Relaxed point defects in SrGeP2O8 (C2/c)

Each is one defect in a periodic cell, named by the atoms that it adds and removes. Nearby atoms may have rearranged, and its site needn't be the most stable one. Unless it was free, the lattice is the bulk crystal's, which may come from another functional.

Ti in place of one Sr atom (Ge10O80P20Sr9Ti, atomic moments summing to 1.8 μB), relaxed in HSE06:
120
Lattice="-8.1205 7.615 0.0129 4.7595 7.615 7.1341 3.3609 10.1534 -7.147" pbc="T T T"
O 0.376 12.533 -6.519
Ti 2.305 13.339 -5.75
O -1.793 13.861 -5.686
P 0.213 11.383 -5.472
Sr 2.53 8.558 -5.365
P -3.249 13.899 -5.266
P -3.29 19.025 -5.232
O -1.211 11.356 -4.986
O -1.282 16.389 -5.046
O -3.583 17.641 -4.582
O 1.3 11.664 -4.464
O -3.534 12.562 -4.529
O 1.165 16.694 -4.356
O -3.44 15.069 -4.268
O 4.721 12.493 -4.169
Ge -2.366 11.426 -3.555
Ge -2.386 16.511 -3.598
O -1.312 7.767 -2.868
O -1.318 12.851 -2.869
O -1.343 17.946 -2.931
O 2.153 8.78 -2.788
O -5.96 11.299 -2.781
O 2.133 13.855 -2.766
O -1.197 10.274 -2.605
O -1.224 15.359 -2.62
O -1.208 20.445 -2.591
O -3.486 11.515 -2.118
O 4.628 14.08 -2.128
O -3.492 16.601 -2.147
P -1.503 8.939 -1.865
P -1.509 14.028 -1.874
P -1.506 19.091 -1.894
Sr 0.851 6.664 -1.773
Sr 0.873 11.758 -1.805
Sr 0.85 16.758 -1.809
P 3.184 8.946 -1.708
P -4.939 11.476 -1.694
P 3.175 14.023 -1.706
P 3.19 19.088 -1.686
O -2.96 8.976 -1.455
O -2.961 14.052 -1.445
O 5.181 16.598 -1.437
O -2.952 19.123 -1.445
O -5.248 7.742 -0.99
O 2.891 10.277 -0.962
O -5.239 12.81 -0.957
O 2.884 20.429 -0.958
O 2.891 15.354 -0.94
O -0.493 8.769 -0.771
O -0.488 13.868 -0.785
O -0.484 18.876 -0.813
O -0.464 23.995 -0.795
O -0.591 3.624 -0.694
O 3.013 7.776 -0.705
O -5.122 10.306 -0.694
O 3.017 12.853 -0.69
O 3.028 17.936 -0.662
Ge -4.075 3.831 0.003
Ge -4.073 8.875 -0.007
Ge 4.067 11.428 -0.012
Ge -4.065 13.957 0.007
Ge 4.069 16.49 0
O -3.034 7.418 0.645
O -3.012 12.521 0.681
O 5.128 15.072 0.693
O -3.001 17.608 0.687
O 0.504 6.515 0.764
O 0.508 11.57 0.785
O 0.515 16.624 0.789
O 0.495 21.673 0.775
O 0.409 1.536 0.858
O 5.248 12.571 0.95
O -2.846 4.912 1.009
O -2.907 10.012 0.962
O -2.888 15.106 0.964
O 5.262 17.649 0.966
O 2.957 6.258 1.443
O -5.228 8.796 1.402
O 2.975 11.336 1.449
O 2.988 16.422 1.47
P -3.18 6.283 1.696
P -3.196 11.357 1.692
P 4.954 13.901 1.694
P -3.184 16.445 1.696
Sr -0.845 8.574 1.794
Sr -0.834 13.664 1.775
Sr -0.825 18.743 1.762
P 1.495 6.277 1.863
P 1.522 11.374 1.874
P 1.529 16.45 1.88
O 3.486 8.799 2.119
O -4.642 11.321 2.132
O 3.506 13.86 2.139
O 1.193 4.929 2.561
O 1.217 10.032 2.599
O 1.23 15.112 2.614
O -2.164 11.53 2.77
O 5.978 14.072 2.778
O -2.163 16.619 2.784
O 1.326 7.432 2.898
O 1.347 12.531 2.895
O 1.345 17.62 2.882
Ge 2.351 3.818 3.558
Ge 2.372 8.866 3.562
Ge 2.395 13.96 3.58
O 3.434 10.309 4.275
O -4.69 12.855 4.258
O -1.183 13.804 4.347
O -1.192 8.748 4.379
O 3.558 7.74 4.529
O 3.57 12.8 4.58
O 1.278 8.98 5.02
O 1.28 14.05 5.021
P 3.265 6.397 5.259
P 3.219 11.463 5.28
Sr -2.527 11.689 5.338
Sr -2.511 16.782 5.337
P -0.175 14.01 5.438
O 1.758 11.527 5.664
O -0.356 12.871 6.477

Ti in place of one Sr atom (Ge10O80P20Sr9Ti, charge -1, atomic moments summing to 0.9 μB), loosely relaxed in HSE06:
120
Lattice="-8.1205 7.615 0.0129 4.7595 7.615 7.1341 3.3609 10.1534 -7.147" pbc="T T T"
Ge -0.55 13.966 -6.912
O 0.631 12.711 -6.025
P -3.484 18.807 -5.576
Sr 2.487 8.78 -5.473
O -1.701 13.99 -5.509
P 0.202 11.326 -5.394
O 3.797 12.466 -5.266
P -3.207 13.994 -5.286
O -1.29 11.431 -5.106
O -1.258 16.543 -5.04
O -3.546 12.723 -4.455
O -3.504 15.248 -4.417
O -3.572 17.858 -4.353
O 1.115 11.039 -4.248
O 1.167 16.861 -4.191
Ge -2.429 11.429 -3.672
Ge -2.395 16.555 -3.598
Ge -2.393 21.294 -3.58
O 2.385 13.916 -3.079
O -1.352 10.116 -2.91
O 2.191 8.666 -2.805
O -6.042 11.449 -2.779
O -1.318 12.703 -2.804
O -1.27 15.235 -2.767
O -1.271 17.821 -2.804
O -1.16 7.644 -2.6
O -0.978 20.274 -2.4
O -3.537 11.431 -2.203
O -3.464 16.534 -2.119
Sr 1.007 6.495 -1.911
P -1.517 8.981 -1.875
P -1.525 13.962 -1.919
O 4.674 14.01 -1.857
P 3.196 13.974 -1.786
P -1.44 18.968 -1.765
P 3.204 8.866 -1.72
P -4.971 11.447 -1.724
Sr 0.714 11.411 -1.727
Sr 0.705 16.538 -1.66
O 5.066 16.519 -1.565
P 3.208 19.161 -1.624
O -2.972 8.906 -1.476
O -2.964 14.008 -1.458
O -2.942 19.051 -1.487
O 2.877 10.181 -0.96
O 2.766 15.243 -0.961
O -5.128 7.641 -0.892
O -5.181 12.721 -0.873
O 2.81 12.713 -0.915
O -0.461 13.906 -0.854
O 2.859 17.819 -0.912
O -0.51 9.245 -0.801
O -5.189 10.194 -0.847
O -0.624 23.73 -0.841
O 3.03 7.699 -0.726
O -0.561 18.618 -0.593
O 3.094 20.298 -0.585
O -0.484 3.78 -0.435
Ge 4.002 11.45 -0.112
Ge 3.969 16.5 -0.12
Ge -4.075 8.912 0.01
Ge -4.057 13.943 0.047
O -7.543 8.018 0.411
O 0.535 7.025 0.529
O -2.851 12.659 0.685
O -3.042 17.693 0.731
O 5.124 17.824 0.679
O 0.637 21.629 0.67
O -2.957 7.572 0.772
O -2.863 10.109 0.794
O 5.134 12.691 0.772
O 5.083 15.224 0.761
O 0.486 11.535 0.909
O 0.417 16.19 0.865
O -2.929 15.17 0.957
O -2.716 5.064 1.166
O 2.827 6.275 1.407
O -5.359 8.962 1.371
O 2.976 11.415 1.414
O 2.908 16.466 1.383
P -3.098 11.424 1.613
P 4.955 13.961 1.634
P 1.334 6.484 1.683
Sr -0.725 13.833 1.731
P -3.182 16.506 1.702
Ti -0.69 3.781 1.777
P -3.125 6.443 1.819
Sr -0.817 8.937 1.825
Sr -0.951 18.998 1.843
P 1.482 16.408 1.896
O -4.515 11.423 2.008
P 1.564 11.431 1.952
O 0.661 5.183 2.159
O 3.516 8.867 2.213
O 3.567 13.929 2.241
O 6.085 13.973 2.63
O 1.194 17.753 2.625
O -2.016 11.482 2.66
O -2.109 16.637 2.75
O 1.261 7.532 2.847
O 1.334 10.14 2.773
O 1.402 12.643 2.903
O 1.368 15.243 2.911
Ge 2.401 8.827 3.657
Ge 2.5 13.948 3.717
O -4.759 12.761 4.136
O -1.15 9.252 4.435
O -1.069 13.78 4.424
O 3.534 7.601 4.51
O 3.576 10.18 4.583
O 3.65 12.679 4.63
O 1.305 8.943 5.096
P 3.168 6.221 5.181
O 1.402 13.926 5.154
Sr -2.427 16.431 5.219
Sr -2.429 11.608 5.264
P 3.354 11.414 5.491
P -0.062 13.917 5.539
O 1.889 11.445 5.88
O -0.255 12.758 6.538

Ti in place of one Sr atom (Ge10O80P20Sr9Ti, charge -2), loosely relaxed in HSE06:
120
Lattice="-8.1205 7.615 0.0129 4.7595 7.615 7.1341 3.3609 10.1534 -7.147" pbc="T T T"
Ge -1.024 14.167 -6.91
O -2.759 14.432 -6.077
O 1.249 12.507 -5.932
P -3.354 19.212 -5.385
P 0.46 11.267 -5.295
O -4.126 17.955 -5.259
P -3.848 13.81 -5.227
Sr 2.328 8.625 -5.112
O -1 11.636 -5.063
O -0.592 15.864 -5.051
O -3.442 12.381 -4.752
O 1.219 10.875 -4.081
O 4.717 12.43 -4.106
O -4.177 14.668 -4.046
Ge -2.353 16.402 -3.67
Ge -2.295 11.477 -3.646
Ge 5.652 13.948 -3.599
O -1.32 7.769 -2.897
O -1.305 12.877 -2.885
O -1.255 17.992 -2.905
O -5.922 11.267 -2.769
O -1.205 10.276 -2.692
O 2.009 13.817 -2.717
O 2.088 8.694 -2.612
O -1.271 20.497 -2.571
O -1.107 15.325 -2.391
O -3.45 11.56 -2.198
O 4.518 14.084 -2.18
O -3.53 16.61 -2.071
P -1.479 8.958 -1.914
Sr 0.84 16.846 -1.859
P -1.499 19.109 -1.903
Sr 0.881 6.65 -1.791
P -1.461 13.972 -1.787
P -4.872 11.452 -1.703
Sr 0.826 11.609 -1.712
P 3.083 13.993 -1.699
P 3.21 19.118 -1.662
P 3.187 8.9 -1.608
O 5.163 16.537 -1.477
O -2.901 8.988 -1.404
O -2.924 14.015 -1.378
O -2.937 19.114 -1.413
Sr 0.701 21.549 -1.417
O -0.421 8.846 -0.859
O 2.846 10.239 -0.868
O -5.21 12.764 -0.931
O 2.838 15.303 -0.893
O -0.583 3.851 -0.834
O -5.143 7.682 -0.844
O 2.977 17.829 -0.815
O -0.446 18.994 -0.822
O 2.836 20.291 -0.763
O -0.504 23.777 -0.809
O -4.999 10.264 -0.725
O 2.974 12.8 -0.703
O -0.51 13.616 -0.672
O 3.025 7.735 -0.585
Ge 4.051 16.501 -0.053
Ge 4.04 11.411 -0.016
Ge -4.049 13.925 0.037
Ge -3.985 8.825 0.074
O 0.698 2.371 0.705
O 0.596 6.65 0.747
O -2.781 7.422 0.682
O -3.014 12.487 0.731
O 5.103 15.1 0.693
O 0.558 16.725 0.74
O -3.038 17.592 0.672
O 5.278 17.763 0.781
O 0.442 11.328 0.874
Ti -0.802 3.589 0.966
O 5.166 12.579 0.963
O -2.869 15.091 1.007
O -0.273 21.195 0.987
O -2.88 10.001 1.059
O -1.73 5.119 1.177
O -5.247 8.772 1.414
O 2.99 6.209 1.498
O 2.95 11.334 1.476
O 3.027 16.534 1.456
P 4.858 13.921 1.672
P -3.179 16.445 1.693
Sr -0.847 18.779 1.697
P -2.639 6.3 1.765
Sr -0.705 8.808 1.776
P -3.224 11.353 1.769
Sr -0.874 13.625 1.8
P 1.552 16.506 1.839
P 1.52 6.301 1.871
P 1.513 11.325 1.929
O 3.372 13.921 1.994
O -4.692 11.28 2.12
O 3.515 8.768 2.183
O 1.112 4.899 2.448
O 1.221 15.15 2.515
O -2.125 16.69 2.731
O 1.299 10.037 2.763
O 1.274 12.568 2.822
O -1.827 6.856 2.894
O -2.238 11.569 2.877
O 5.748 14.096 2.854
O 1.407 17.608 2.901
O 1.382 7.396 2.968
Ge 2.359 13.999 3.496
Ge 2.431 8.822 3.669
O -4.786 12.863 4.152
O -1.159 14.382 4.17
O -1.099 8.946 4.328
O 3.567 10.244 4.305
O 3.571 12.789 4.354
O 3.613 7.692 4.617
O 1.272 14.089 4.942
O 1.336 8.962 5.128
P 3.15 11.503 5.102
Sr -2.286 16.656 5.15
P 3.256 6.306 5.254
P -0.211 14.104 5.302
O 1.757 11.507 5.521
O -0.577 12.811 5.998

Ti in place of one Sr atom (Ge10O80P20Sr9Ti, charge -3, atomic moments summing to 0.9 μB), loosely relaxed in HSE06:
120
Lattice="-8.1205 7.615 0.0129 4.7595 7.615 7.1341 3.3609 10.1534 -7.147" pbc="T T T"
Ge -1.017 14.151 -6.872
O -2.818 14.431 -6.098
O 1.106 12.435 -5.965
P -3.362 19.179 -5.384
P 0.41 11.237 -5.31
P -3.889 13.809 -5.225
Sr 2.281 8.657 -5.085
O -1.074 11.553 -5.066
O -0.62 15.904 -5.142
O -4.04 17.891 -5.07
O -3.473 12.391 -4.73
O 4.705 12.507 -4.182
O 1.154 10.815 -4.084
O -4.216 14.681 -4.054
Ge -2.302 11.465 -3.651
Ge -2.364 16.376 -3.707
Ge 5.677 13.972 -3.597
O -1.35 7.78 -2.928
O -1.301 12.882 -2.911
O -1.283 17.984 -2.931
O -5.888 11.304 -2.785
O -1.217 10.277 -2.666
O 2.039 13.773 -2.745
O 2.044 8.673 -2.574
O -1.266 20.48 -2.59
O -1.042 15.309 -2.373
O -3.428 11.569 -2.182
O 4.544 14.06 -2.166
O -3.562 16.619 -2.122
P -1.504 8.946 -1.92
Sr 0.848 16.867 -1.9
P -1.508 19.096 -1.922
Sr 0.844 6.588 -1.761
P -1.428 13.961 -1.793
P -4.856 11.468 -1.701
Sr 0.84 11.587 -1.746
P 3.097 13.977 -1.719
P 3.213 19.124 -1.673
P 3.173 8.894 -1.61
O 5.16 16.535 -1.504
O -2.934 8.991 -1.431
O -2.893 14.035 -1.379
O -2.944 19.113 -1.423
Sr 0.681 21.584 -1.386
O -0.34 3.971 -0.954
O -0.461 8.795 -0.855
O 2.847 10.236 -0.867
O -5.183 12.777 -0.918
O 2.828 15.302 -0.944
O -5.156 7.676 -0.846
O 2.975 17.828 -0.836
O -0.455 18.971 -0.843
O 2.812 20.295 -0.786
O -5.005 10.277 -0.729
O 2.976 12.8 -0.701
O -0.496 13.56 -0.677
O -0.523 23.835 -0.725
O 3.056 7.74 -0.574
Ge 4.04 16.489 -0.073
Ge 4.038 11.41 -0.017
Ge -4.017 13.939 0.041
Ge -3.988 8.819 0.071
O 0.628 2.157 0.63
O 5.082 15.068 0.65
O -2.772 7.471 0.658
O -2.984 12.501 0.729
O 0.524 16.728 0.728
O -3.031 17.593 0.66
O 0.663 6.687 0.787
O 5.232 17.685 0.798
Ti -0.83 3.556 0.914
O 0.445 11.294 0.861
O -2.874 10.016 1.04
O 5.157 12.566 0.977
O -2.834 15.109 1.016
O -0.317 21.172 0.995
O -1.739 5.184 1.092
O -5.244 8.773 1.415
O 2.986 16.501 1.421
O 3.054 6.249 1.526
O 2.946 11.331 1.473
P -2.635 6.299 1.705
P 4.835 13.921 1.659
P -3.159 16.46 1.702
Sr -0.846 18.779 1.689
Sr -0.693 8.798 1.773
P -3.196 11.36 1.762
Sr -0.872 13.623 1.802
P 1.522 16.499 1.822
P 1.586 6.347 1.913
P 1.508 11.319 1.924
O 3.343 13.924 1.958
O -4.66 11.308 2.126
O 3.54 8.787 2.2
O 1.2 4.98 2.533
O 1.184 15.144 2.497
O -2.106 16.72 2.736
O 1.307 10.05 2.784
O 1.254 12.567 2.806
O -1.867 6.864 2.869
O -2.202 11.567 2.863
O 5.709 14.122 2.85
O 1.388 17.599 2.892
O 1.428 7.451 2.993
Ge 2.343 13.998 3.474
Ge 2.459 8.863 3.701
O -4.699 12.837 4.238
O -1.185 14.371 4.173
O -1.072 8.935 4.298
O 3.59 10.261 4.313
O 3.558 12.806 4.284
O 3.63 7.701 4.639
O 1.255 14.092 4.919
O 1.347 8.997 5.149
P 3.271 11.545 5.142
Sr -2.297 16.719 5.19
P 3.272 6.325 5.293
P -0.225 14.1 5.297
O 1.917 11.535 5.691
O -0.565 12.797 5.99

Ti in place of one Sr atom (Ge10O80P20Sr9Ti, charge -4), loosely relaxed in HSE06:
120
Lattice="-8.1205 7.615 0.0129 4.7595 7.615 7.1341 3.3609 10.1534 -7.147" pbc="T T T"
O 0.515 12.646 -6.454
Ti 2.526 13.073 -5.802
O -1.76 13.915 -5.717
P -3.555 18.978 -5.538
P 0.308 11.466 -5.444
Sr 2.5 8.505 -5.283
P -3.231 13.876 -5.339
O -1.568 16.515 -5.3
O -1.069 11.45 -4.888
O -3.762 17.667 -4.78
O 4.027 12.538 -4.714
O 1.471 11.812 -4.51
O -3.446 12.563 -4.545
O -3.514 15.07 -4.39
O 0.761 16.878 -4.397
Ge -2.493 16.576 -3.724
Ge -2.337 11.498 -3.479
O -1.573 18.062 -3.19
O -1.292 15.42 -2.87
O 1.993 9.118 -2.801
O -1.271 12.893 -2.83
O -1.228 7.831 -2.696
O 2.159 18.93 -2.585
O -1.175 10.351 -2.542
O 1.962 13.941 -2.371
O -1.09 5.318 -2.262
O 4.51 14.149 -2.296
O -3.631 16.681 -2.317
O -0.628 20.105 -2.193
O -3.545 11.603 -2.126
P -1.536 14.172 -1.968
Sr 1.088 16.477 -1.991
P -5.065 11.488 -1.914
P -1.377 18.859 -1.864
P -1.521 9.04 -1.77
P 3.078 9.13 -1.748
Sr 0.873 11.862 -1.648
P 3.232 14.076 -1.573
O -2.977 14.154 -1.56
P 3.301 19.061 -1.62
O -3.013 9.074 -1.516
Sr 0.814 6.831 -1.395
O -2.787 19.216 -1.362
O -5.606 12.748 -1.317
O 5.344 16.553 -1.3
O -5.297 7.758 -1.052
O 2.965 10.482 -0.994
O -5.249 10.336 -0.858
O -0.451 14.193 -0.933
O -0.604 18.011 -0.882
O 3 20.412 -0.876
O 2.885 8.001 -0.759
O 3.001 15.385 -0.731
O -0.598 8.96 -0.596
O 3.203 12.942 -0.515
O 3.156 17.945 -0.542
O -0.332 23.997 -0.546
O -0.653 3.714 -0.4
Ge -4.182 9.029 -0.088
Ge 4.197 11.488 0.05
Ge -3.964 13.932 0.092
Ge 4.198 16.504 0.08
O 0.221 1.33 0.416
O -2.156 12.39 0.509
O -3.206 7.589 0.558
O -2.891 17.675 0.7
O 0.531 21.491 0.685
O -3.027 5.145 0.845
O 0.801 11.981 0.767
O 5.238 15.069 0.829
O -2.575 15.208 0.756
O 0.771 16.48 0.847
O -3.028 10.049 0.933
O 0.092 6.609 1.022
O 5.385 17.733 1.036
O 5.41 12.588 1.092
O -5.46 9.004 1.278
O 3.126 11.316 1.525
P -3.435 6.449 1.562
P -2.729 11.457 1.562
Sr -0.536 13.982 1.575
P -2.931 16.426 1.607
O 3.221 16.47 1.635
Sr -0.624 18.647 1.558
P 5.102 13.898 1.845
P 1.647 11.44 1.903
Sr -0.981 8.725 2.047
P 1.745 16.445 1.976
O -0.688 4.491 2.105
O -3.985 12.083 2.088
O 3.842 8.652 2.222
O 1.692 5.209 2.314
P 0.285 5.765 2.27
O 3.667 13.851 2.322
O 1.146 10.11 2.403
O -1.784 16.563 2.587
O -1.72 11.155 2.66
O 1.447 15.151 2.767
O 6.108 14.124 2.932
O 1.481 17.67 2.88
O 1.549 12.522 3.041
Ge 2.263 8.179 3.328
Ge -5.498 11.423 3.355
O -0.128 6.48 3.513
Ge 2.53 13.947 3.739
O -1.068 18.678 4.002
O -1.081 13.9 4.178
O 3.766 10.473 4.432
O 3.706 7.593 4.622
O -4.469 12.721 4.552
Sr -2.447 16.663 4.945
O 1.334 8.938 4.988
Sr -2.324 11.556 5.103
O 1.319 14.085 5.101
P 3.46 6.31 5.447
P 3.335 11.501 5.403
P -0.172 14.055 5.359
O 1.835 11.505 5.665
O -0.429 12.85 6.308
Ge 0.699 11.541 7.074

V in place of one Sr atom (Ge10O80P20Sr9V, charge +3), loosely relaxed in r2SCAN:
120
Lattice="-8.1205 7.615 0.0129 4.7595 7.615 7.1341 3.3609 10.1534 -7.147" pbc="T T T"
Ge -0.65 14.091 -6.999
O 3.389 11.38 -6.158
O 0.644 12.607 -6.124
O -1.691 13.923 -5.533
Sr 2.528 8.463 -5.405
P 0.253 11.269 -5.407
P -3.433 18.921 -5.262
V 2.47 12.854 -5.229
P -3.181 13.926 -5.215
O -1.163 11.33 -4.962
O -1.335 16.534 -5.027
O -3.488 12.614 -4.452
O 4.345 12.653 -4.531
O 1.432 11.401 -4.369
O -3.609 17.69 -4.397
O -3.443 15.117 -4.258
O 1.125 16.882 -4.307
Ge -2.376 11.443 -3.534
O 2.365 13.788 -3.549
Ge -2.347 16.458 -3.52
O -1.38 20.333 -3.013
O -1.357 7.695 -2.91
O 2.207 8.665 -2.889
O -5.896 11.343 -2.889
O -1.248 12.767 -2.81
O -1.314 17.863 -2.816
O -1.238 10.195 -2.717
O -1.149 15.287 -2.617
O 4.613 13.973 -2.305
O -3.456 11.476 -2.067
P 3.116 13.957 -2.112
O -3.455 16.552 -2.082
P -1.604 19.164 -2.027
P -1.564 8.9 -1.925
Sr 0.893 6.694 -1.774
P 3.188 8.882 -1.771
P -1.478 13.972 -1.841
Sr 0.812 16.93 -1.849
Sr 0.83 21.548 -1.798
O -0.627 4.919 -1.749
P -4.946 11.475 -1.736
O -3.068 19.137 -1.632
P 3.323 19.146 -1.607
O -3.022 8.92 -1.539
O -2.953 14.03 -1.48
O 5.179 16.491 -1.538
Sr 0.552 11.4 -1.363
O 2.728 15.274 -1.413
P -1.281 3.712 -1.207
O 2.751 12.767 -1.207
O 2.806 10.221 -1.066
O -5.2 7.644 -0.942
O -5.25 12.778 -0.936
O -0.566 19.277 -0.936
O -0.523 8.824 -0.845
O -5.202 10.239 -0.81
O 2.986 17.845 -0.799
O 2.98 7.76 -0.723
O -0.496 13.777 -0.71
O -0.489 23.813 -0.735
O 3.078 20.335 -0.645
Ge 3.953 11.406 -0.2
Ge 4.011 16.455 -0.154
Ge -4.112 8.899 -0.052
Ge -4.083 13.978 -0.026
O -0.711 3.586 0.38
O 4.973 15.079 0.62
O 0.452 16.87 0.63
O -3.066 17.687 0.562
O -3.055 7.552 0.679
O -3.009 12.58 0.667
O 5.046 12.617 0.708
O 0.554 6.767 0.801
O 0.597 21.627 0.786
O -2.994 10.067 0.883
O -2.936 15.186 0.901
O 5.248 17.643 0.875
O -2.887 5.082 1.064
O 0.295 11.115 1.134
O 2.789 11.436 1.213
O -5.445 8.843 1.283
O 2.875 16.336 1.277
O 3.013 6.401 1.476
P -3.297 11.398 1.632
P 4.861 13.872 1.589
P -3.075 16.553 1.608
P -3.212 6.429 1.744
P 1.432 16.602 1.72
Sr -0.847 19.036 1.674
Sr -0.837 8.743 1.807
Sr -1.003 13.707 1.808
P 1.546 6.499 1.886
O -4.803 11.401 1.905
P 1.507 11.367 2.006
O 3.482 13.772 2.225
O 3.764 9.072 2.416
O 1.039 15.276 2.487
O -1.844 16.692 2.473
O 1.205 5.188 2.645
O 6.001 13.951 2.563
O 1.243 12.724 2.72
O -2.348 11.518 2.787
O 1.351 17.71 2.78
O 1.427 7.69 2.901
O 1.601 10.32 3.118
Ge 2.355 3.975 3.41
Ge 2.178 14.192 3.392
Ge 2.559 8.882 3.789
O -4.6 12.755 4.256
O -1.19 13.886 4.326
O -1.038 9.082 4.42
O 3.683 7.604 4.545
Sr -2.162 16.526 4.872
O 1.314 13.942 4.965
O 3.798 10.06 5.13
O 1.445 8.921 5.235
P 3.312 6.281 5.276
P -0.157 13.948 5.418
O 1.965 11.454 5.959
O -0.357 12.756 6.38

V in place of one Sr atom (Ge10O80P20Sr9V, charge +1, atomic moments summing to 1.9 μB), loosely relaxed in r2SCAN:
120
Lattice="-8.1205 7.615 0.0129 4.7595 7.615 7.1341 3.3609 10.1534 -7.147" pbc="T T T"
O 0.529 12.595 -6.455
V 2.556 12.882 -5.826
O -1.721 13.881 -5.623
P 0.32 11.351 -5.514
Sr 2.542 8.542 -5.394
P -3.376 18.946 -5.368
P -3.195 13.906 -5.247
O -1.31 16.452 -5.05
O -1.045 11.38 -4.914
O 1.575 11.541 -4.635
O 4.326 12.667 -4.649
O -3.471 12.566 -4.507
O -3.611 17.705 -4.496
O -3.432 15.09 -4.266
O 1.148 16.735 -4.326
Ge -2.372 16.494 -3.562
Ge -2.33 11.432 -3.531
O -1.328 17.895 -2.87
O -1.384 20.392 -2.851
O -1.275 7.754 -2.809
O 2.148 8.816 -2.806
O -5.948 11.294 -2.823
O -1.284 12.833 -2.829
O 1.971 13.766 -2.688
O -1.176 10.268 -2.615
O -1.204 15.34 -2.614
O 4.506 13.981 -2.256
O -3.478 11.506 -2.099
O -3.492 16.604 -2.124
P -1.566 19.132 -1.961
Sr 0.881 6.701 -1.784
P -1.496 8.956 -1.836
P -1.518 14.02 -1.848
Sr 0.851 16.775 -1.816
P 3.172 8.963 -1.712
P -4.945 11.47 -1.712
P 3.083 13.977 -1.712
Sr 0.793 11.704 -1.625
P 3.225 19.095 -1.642
O -2.965 8.984 -1.462
O -2.993 14.05 -1.488
O 5.143 16.526 -1.5
O -3.001 19.133 -1.477
O -5.264 12.799 -0.961
O 2.858 15.339 -0.976
O -5.234 7.715 -0.911
O 2.874 10.284 -0.939
O -0.486 19.125 -0.905
O 2.941 20.401 -0.843
O -0.5 23.855 -0.819
O 2.985 7.783 -0.717
O -0.485 8.856 -0.733
O -5.159 10.282 -0.725
O -0.536 13.862 -0.72
O 3.005 17.902 -0.667
O 2.999 12.862 -0.623
O -0.614 3.539 -0.501
Ge -4.044 3.883 0.036
Ge -4.073 8.902 -0.002
Ge 4.058 11.433 0.005
Ge -4.087 13.969 -0.016
Ge 4.054 16.452 -0.038
O 0.334 1.193 0.626
O 0.491 6.651 0.737
O -3.02 7.509 0.691
O -3.032 12.555 0.675
O 5.115 15.049 0.67
O -2.984 17.626 0.658
O 0.548 16.634 0.791
O 0.55 21.648 0.786
O 0.484 11.562 0.899
O -2.9 15.12 0.915
O 5.285 17.645 0.862
O -2.867 5.011 0.966
O -2.951 10.055 0.969
O 5.256 12.56 0.958
O 2.939 6.314 1.438
O -5.285 8.839 1.415
O 2.983 11.34 1.491
O 3.029 16.416 1.477
P -3.19 6.342 1.711
P -3.281 11.402 1.685
P 4.973 13.895 1.705
P -3.153 16.455 1.663
Sr -0.778 18.797 1.728
P 1.471 6.379 1.838
Sr -0.85 8.668 1.827
Sr -0.859 13.715 1.818
P 1.563 16.457 1.889
O -4.772 11.372 2.006
P 1.543 11.391 1.959
O 3.543 8.842 2.171
O 3.542 13.844 2.21
O 1.107 5.044 2.541
O 1.253 10.068 2.722
O 1.258 15.135 2.659
O -2.063 16.593 2.697
O -2.3 11.566 2.814
O 6.034 14.085 2.756
O 1.326 7.51 2.904
O 1.393 17.652 2.871
O 1.38 12.559 2.973
Ge 2.242 3.901 3.446
Ge 2.41 8.87 3.617
Ge 2.421 13.97 3.643
O -4.735 12.815 4.196
O -1.163 8.84 4.409
O 3.523 10.271 4.392
O -1.184 13.899 4.354
O 3.577 7.687 4.536
O 3.643 12.767 4.714
O 1.329 8.948 5.101
O 1.302 14.037 5.085
P 3.243 6.33 5.234
Sr -2.39 16.626 5.15
P 3.259 11.428 5.384
Sr -2.584 11.531 5.359
P -0.172 14.006 5.462
O 1.781 11.492 5.692
O -0.4 12.822 6.442
